Relaxed structures: R-3m MgB9N(10-11) on I4/mmm RbAgO(110)

1 cell of MgB9N(10-11) on 1 of RbAgO(110), with [1-210] along [001]; the film is strained by +4.9% and +3.0% in the plane and −1.7% along its normal. The learned potential PET-MAD placed the film on the substrate, for up to three pairs of terminations. DFT then relaxed up to 6 Å on each side of the interface, with the rest of the substrate held and the rest of the film rigid, and the same atoms of each slab alone.

The interface (12 Ag, 72 B, 8 Mg, 8 N, 12 O and 12 Rb atoms), relaxed in r2SCAN+rVV10:
124
Lattice="5.7457 0 0 2.8728 7.0481 0 0 0 50.4" pbc="T T F"
Rb 5.749 2.295 6.612
Rb 2.879 4.753 6.613
Ag 2.876 0 6.918
O 2.875 2.053 6.945
O 5.753 4.995 6.941
Ag 2.874 2.071 8.989
Ag 5.751 4.983 8.987
Ag 2.873 0 11.044
O 2.873 2.046 11.035
O 5.746 5.002 11.035
Rb 5.746 2.209 11.197
Rb 2.873 4.84 11.197
Rb 2.873 2.209 13.829
Rb 5.746 4.84 13.829
Ag 0 0 13.982
O 5.746 2.046 13.991
O 2.873 5.002 13.991
Ag 5.746 2.055 16.037
Ag 2.873 4.993 16.037
Ag 0 0 18.093
O 5.746 2.046 18.083
O 2.873 5.002 18.083
Rb 2.873 2.209 18.246
Rb 5.746 4.84 18.246
Rb 5.746 2.209 20.877
Rb 2.873 4.84 20.877
O 2.873 2.023 21.03
Ag 5.746 7.023 21.087
O 5.743 4.977 21.206
Ag 2.855 2.014 23.082
Ag 5.724 5.125 23.268
Rb 5.719 2.219 24.743
O 2.84 2.062 25.124
Rb 2.838 5.059 25.133
Ag 5.711 7.031 25.235
O 5.707 4.872 25.453
B 5.705 4.905 26.926
Mg 2.847 1.984 27.228
B 0.816 0.386 27.398
B 4.84 0.385 27.396
B 5.694 1.746 27.521
N 2.831 3.978 27.501
B 4.759 6.194 27.84
B 6.651 6.189 27.841
B 5.704 3.417 27.97
B 4.143 4.446 27.968
B 7.263 4.444 27.97
B 4.194 5.513 29.437
B 7.212 5.511 29.437
B 5.704 6.592 29.373
B 4.792 3.769 29.511
B 6.615 3.768 29.51
Mg 5.7 1.016 29.841
N 2.831 5.957 30.028
B 2.83 1.091 30.154
B 1.944 2.647 30.295
B 3.717 2.648 30.294
B 5.704 5.095 30.396
B 2.83 6.044 31.54
B 1.927 1.471 31.63
B 3.734 1.467 31.63
B 2.834 2.994 31.768
N 5.704 5.149 31.921
B 0.866 0.332 32.422
B 4.793 0.33 32.423
Mg 5.704 3.087 32.356
B 4.345 5.636 32.509
B 7.064 5.633 32.509
B 2.833 4.537 32.552
B 5.701 0.686 33.92
B 4.343 6.637 33.966
B 7.062 6.635 33.968
Mg 2.837 2.134 34.111
B 3.74 4.891 34.053
B 7.667 4.89 34.053
N 2.829 0.075 34.554
B 5.702 2.229 34.7
B 4.803 3.753 34.843
B 6.605 3.752 34.843
B 2.83 6.228 34.934
B 2.83 0.125 36.074
B 4.8 2.6 36.164
B 6.607 2.597 36.163
B 5.706 4.124 36.302
N 2.832 6.279 36.454
Mg 2.831 4.217 36.89
B 1.921 1.46 36.957
B 3.739 1.462 36.956
B 4.191 6.763 37.043
B 7.217 6.766 37.042
B 5.706 5.667 37.086
B 1.317 0.717 38.501
B 4.343 0.718 38.5
B 2.828 1.816 38.454
Mg 5.71 3.264 38.645
B 4.795 6.019 38.586
B 6.613 6.02 38.587
N 5.702 1.204 39.088
B 2.829 3.358 39.234
B 3.732 4.881 39.377
B 7.676 4.883 39.376
B 2.83 0.309 39.468
B 5.702 1.256 40.616
B 1.933 3.708 40.684
B 3.728 3.707 40.681
B 2.832 5.25 40.824
N 2.831 0.388 40.97
Mg 5.707 5.325 41.222
B 4.794 2.591 41.471
B 6.611 2.593 41.47
B 1.477 0.837 41.563
B 4.184 0.835 41.565
B 2.833 6.784 41.607
B 5.702 2.93 43.018
B 0.892 0.088 43.137
B 4.771 0.084 43.139
B 1.543 1.888 43.059
B 4.115 1.885 43.06
Mg 2.837 4.445 43.257
N 2.829 2.405 43.498
B 5.698 4.559 43.573
B 4.881 5.936 43.621
B 6.526 5.934 43.625
B 5.704 1.399 43.77

The slab of I4/mmm RbAgO(110) alone (12 Ag, 12 O and 12 Rb atoms), relaxed in r2SCAN+rVV10:
36
Lattice="5.7457 0 0 2.8728 7.0481 0 0 0 32" pbc="T T F"
Rb 5.749 2.295 6.576
Rb 2.879 4.753 6.577
Ag 2.876 0 6.882
O 2.875 2.053 6.909
O 5.753 4.995 6.905
Ag 2.874 2.071 8.953
Ag 5.751 4.983 8.951
Ag 2.873 0 11.008
O 2.873 2.046 10.999
O 5.746 5.002 10.999
Rb 5.746 2.209 11.162
Rb 2.873 4.84 11.162
Rb 2.873 2.209 13.793
Rb 5.746 4.84 13.793
Ag 0 0 13.946
O 5.746 2.046 13.955
O 2.873 5.002 13.955
Ag 5.746 2.055 16.001
Ag 2.873 4.993 16.001
O 5.746 2.046 18.047
O 2.873 5.002 18.047
Ag 0 0 18.056
Rb 2.873 2.209 18.21
Rb 5.746 4.84 18.21
Rb 5.746 2.209 20.841
Rb 2.873 4.84 20.841
O 2.873 2.045 21.005
O 5.745 5.001 21.005
Ag 5.746 7.047 20.991
Ag 2.87 2.048 23.052
Ag 5.741 4.994 23.052
O 2.866 2.039 25.1
O 5.738 4.997 25.1
Ag 5.738 7.043 25.111
Rb 5.739 2.29 25.35
Rb 2.868 4.746 25.357

The strained slab of R-3m MgB9N(10-11) alone (72 B, 8 Mg and 8 N atoms), relaxed in r2SCAN+rVV10:
88
Lattice="5.7457 0 0 2.8728 7.0481 0 0 0 30.24" pbc="T T F"
B 5.695 4.93 6.891
B 0.805 0.404 7
B 4.837 0.405 7
B 5.689 1.756 7.053
N 2.823 3.917 7.074
Mg 2.83 1.878 7.254
B 4.703 6.21 7.444
B 6.692 6.205 7.445
B 5.696 3.384 7.588
B 4.093 4.413 7.576
B 7.297 4.413 7.578
B 5.696 6.57 8.992
B 4.776 3.753 9.13
B 6.614 3.752 9.129
B 4.173 5.493 9.055
B 7.217 5.492 9.055
Mg 5.692 0.997 9.389
N 2.823 5.945 9.652
B 2.823 1.07 9.781
B 1.932 2.627 9.921
B 3.714 2.628 9.92
B 5.696 5.073 10.006
B 3.727 1.449 11.248
B 1.919 1.452 11.249
B 2.823 6.025 11.159
B 2.826 2.975 11.386
N 5.697 5.131 11.539
B 0.859 0.314 12.04
B 4.786 0.312 12.041
Mg 5.696 3.069 11.974
B 4.337 5.617 12.127
B 7.057 5.615 12.127
B 2.826 4.519 12.171
B 5.694 0.667 13.539
B 4.335 6.618 13.584
B 7.055 6.617 13.586
Mg 2.83 2.115 13.729
B 3.733 4.872 13.671
B 7.66 4.871 13.671
N 2.822 0.056 14.172
B 5.695 2.21 14.318
B 4.795 3.735 14.461
B 6.598 3.733 14.461
B 2.823 6.209 14.552
B 2.823 0.106 15.692
B 4.792 2.581 15.782
B 6.599 2.578 15.782
B 5.699 4.105 15.92
N 2.824 6.26 16.073
Mg 2.823 4.198 16.508
B 1.913 1.441 16.575
B 3.732 1.443 16.574
B 5.699 5.648 16.704
B 4.184 6.744 16.661
B 7.21 6.747 16.66
B 1.309 0.698 18.119
B 4.335 0.699 18.118
B 2.821 1.797 18.072
B 4.787 6 18.205
B 6.606 6.002 18.205
Mg 5.702 3.245 18.263
N 5.695 1.185 18.706
B 2.822 3.339 18.852
B 3.725 4.863 18.995
B 7.668 4.864 18.994
B 2.823 0.29 19.086
B 5.694 1.237 20.234
B 1.926 3.689 20.302
B 3.721 3.688 20.299
B 2.825 5.231 20.442
N 2.824 0.369 20.588
Mg 5.699 5.307 20.84
B 4.787 2.572 21.089
B 6.604 2.574 21.088
B 1.47 0.819 21.181
B 4.177 0.817 21.183
B 2.826 6.766 21.225
B 5.695 2.912 22.636
B 1.536 1.869 22.677
B 4.107 1.866 22.678
B 0.884 0.069 22.755
B 4.763 0.066 22.758
Mg 2.829 4.426 22.876
N 2.822 2.386 23.116
B 5.691 4.54 23.191
B 4.874 5.917 23.24
B 6.519 5.915 23.243
B 5.696 1.38 23.388

The interface (12 Ag, 72 B, 8 Mg, 8 N, 12 O and 12 Rb atoms), relaxed in r2SCAN+rVV10:
124
Lattice="5.7457 0 0 2.8728 7.0481 0 0 0 51.2" pbc="T T F"
Rb 5.749 2.295 6.723
Rb 2.879 4.753 6.724
Ag 2.876 0 7.029
O 2.875 2.053 7.056
O 5.753 4.995 7.051
Ag 2.874 2.071 9.1
Ag 5.751 4.983 9.097
O 2.873 2.046 11.145
O 5.746 5.002 11.145
Ag 2.873 0 11.155
Rb 5.746 2.209 11.308
Rb 2.873 4.84 11.308
Rb 2.873 2.209 13.939
Rb 5.746 4.84 13.939
Ag 0 0 14.092
O 5.746 2.046 14.102
O 2.873 5.002 14.102
Ag 5.746 2.055 16.148
Ag 2.873 4.993 16.148
Ag 0 0 18.203
O 5.746 2.046 18.194
O 2.873 5.002 18.194
Rb 2.873 2.209 18.356
Rb 5.746 4.84 18.356
Rb 5.746 2.209 20.987
Rb 2.873 4.84 20.987
O 5.734 5.089 20.965
Ag 2.856 0.077 21.161
O 2.854 2.084 21.483
Ag 5.886 5.027 22.992
Ag 2.74 1.812 23.535
O 6.051 4.79 24.944
Rb 3.211 4.668 25.156
Rb 5.627 2.208 25.453
O 2.671 1.786 25.605
Ag 6.423 6.418 26.155
Mg 2.52 1.874 27.524
B 4.556 0.629 28.01
B 3.155 6.641 28.091
B 6.608 4.945 28.157
B 2.609 4.997 28.162
B 5.96 6.666 28.233
N 1.684 0.125 28.513
B 4.588 2.279 28.609
B 3.702 3.816 28.759
B 5.466 3.818 28.753
B 7.424 6.242 29.056
B 1.682 0.204 30.051
B 3.69 2.611 30.111
B 5.488 2.601 30.066
B 4.558 4.182 30.251
N 7.443 6.297 30.526
Mg 1.744 4.107 30.693
B 0.785 1.503 30.922
B 2.618 1.498 30.925
B 4.568 5.723 31.065
B 3.062 6.798 31.054
B 6.074 6.796 31.054
B 1.694 1.889 32.44
B 3.209 0.791 32.486
B 5.928 0.79 32.487
Mg 4.576 3.337 32.631
B 3.661 6.092 32.573
B 5.479 6.093 32.573
N 4.568 1.277 33.074
B 1.695 3.431 33.22
B 2.598 4.954 33.363
B 6.542 4.956 33.363
B 1.696 0.382 33.454
B 4.569 1.328 34.594
B 2.6 3.799 34.683
B 6.538 3.803 34.684
B 7.445 5.326 34.822
N 1.698 0.433 34.974
Mg 4.57 5.419 35.41
B 3.659 2.662 35.477
B 5.478 2.664 35.476
B 3.057 0.917 35.563
B 6.084 0.92 35.562
B 7.445 6.869 35.606
B 3.055 1.919 37.021
B 6.081 1.92 37.019
B 4.567 3.018 36.974
B 3.661 0.173 37.106
B 5.479 0.174 37.107
Mg 7.449 4.466 37.165
N 1.696 2.406 37.608
B 4.568 4.561 37.754
B 3.669 6.085 37.896
B 5.471 6.084 37.897
B 4.569 1.511 37.988
B 1.696 2.457 39.128
B 3.666 4.932 39.218
B 5.473 4.929 39.217
B 4.572 6.456 39.355
N 4.57 1.562 39.508
Mg 7.443 6.549 39.943
B 2.605 3.794 40.01
B 6.532 3.792 40.011
B 1.7 0.951 40.14
B 3.211 2.049 40.096
B 5.93 2.046 40.096
B 3.215 3.067 41.518
B 5.924 3.065 41.52
B 1.696 4.161 41.503
B 0.789 1.317 41.652
B 2.604 1.319 41.65
Mg 4.583 5.605 41.705
N 4.569 3.548 42.045
B 7.442 5.706 42.293
B 3.683 0.2 42.439
B 5.459 0.2 42.444
B 1.695 2.662 42.527
B 4.569 3.664 43.544
B 2.568 6.078 43.79
B 6.568 6.077 43.791
B 4.568 0.555 43.946
N 1.697 2.749 44.076
Mg 1.698 0.531 44.16
B 3.714 4.967 44.387
B 5.415 4.973 44.384
B 4.567 2.173 44.502
B 3.118 3.228 44.467
B 6.025 3.223 44.461

The strained slab of R-3m MgB9N(10-11) alone (72 B, 8 Mg and 8 N atoms), relaxed in r2SCAN+rVV10:
88
Lattice="5.7457 0 0 2.8728 7.0481 0 0 0 30.24" pbc="T T F"
B 4.594 0.635 6.847
B 3.128 6.675 6.915
B 2.585 4.879 6.983
B 5.997 6.817 6.993
Mg 1.732 2.332 7.148
B 6.708 4.761 7.07
N 1.697 0.129 7.28
B 4.584 2.236 7.47
B 3.747 3.804 7.614
B 5.481 3.777 7.655
B 7.424 6.156 7.847
B 1.697 0.154 8.867
B 3.678 2.598 8.955
B 5.476 2.582 8.965
B 4.573 4.138 9.136
N 7.439 6.297 9.342
Mg 1.72 4.205 9.669
B 0.786 1.471 9.758
B 2.609 1.478 9.753
B 4.571 5.698 9.902
B 3.059 6.781 9.87
B 6.077 6.782 9.873
B 3.211 0.772 11.313
B 5.93 0.77 11.315
B 1.697 1.869 11.268
B 3.663 6.073 11.4
B 5.482 6.074 11.401
Mg 4.578 3.317 11.459
N 4.571 1.258 11.902
B 1.698 3.412 12.048
B 2.601 4.935 12.191
B 6.544 4.936 12.19
B 1.699 0.363 12.282
B 4.571 1.308 13.422
B 2.602 3.78 13.511
B 6.541 3.783 13.512
B 7.448 5.307 13.649
N 1.7 0.414 13.802
Mg 4.572 5.4 14.237
B 3.662 2.643 14.304
B 5.48 2.645 14.304
B 3.059 0.898 14.39
B 6.086 0.901 14.39
B 7.448 6.85 14.434
B 3.058 1.9 15.849
B 6.084 1.901 15.847
B 4.569 2.999 15.802
B 3.663 0.154 15.934
B 5.482 0.155 15.934
Mg 7.451 4.447 15.992
N 1.698 2.387 16.435
B 4.571 4.541 16.581
B 3.671 6.066 16.724
B 5.473 6.064 16.724
B 4.571 1.492 16.815
B 1.698 2.438 17.955
B 3.668 4.912 18.045
B 5.475 4.909 18.045
B 4.575 6.436 18.183
N 4.573 1.543 18.336
B 2.607 3.774 18.837
B 6.535 3.772 18.838
Mg 7.445 6.529 18.771
B 3.213 2.03 18.923
B 5.932 2.027 18.924
B 1.702 0.931 18.967
B 3.217 3.048 20.346
B 5.926 3.045 20.348
B 1.698 4.141 20.331
B 0.791 1.298 20.479
B 2.606 1.3 20.478
Mg 4.585 5.585 20.533
N 4.571 3.528 20.872
B 7.444 5.687 21.12
B 3.685 0.181 21.267
B 5.461 0.18 21.271
B 1.698 2.643 21.355
B 4.572 3.644 22.371
B 2.571 6.059 22.617
B 6.57 6.058 22.618
B 4.57 0.536 22.774
N 1.699 2.73 22.904
Mg 1.7 0.512 22.987
B 3.716 4.947 23.215
B 5.417 4.953 23.211
B 4.569 2.154 23.33
B 3.121 3.208 23.294
B 6.027 3.204 23.289
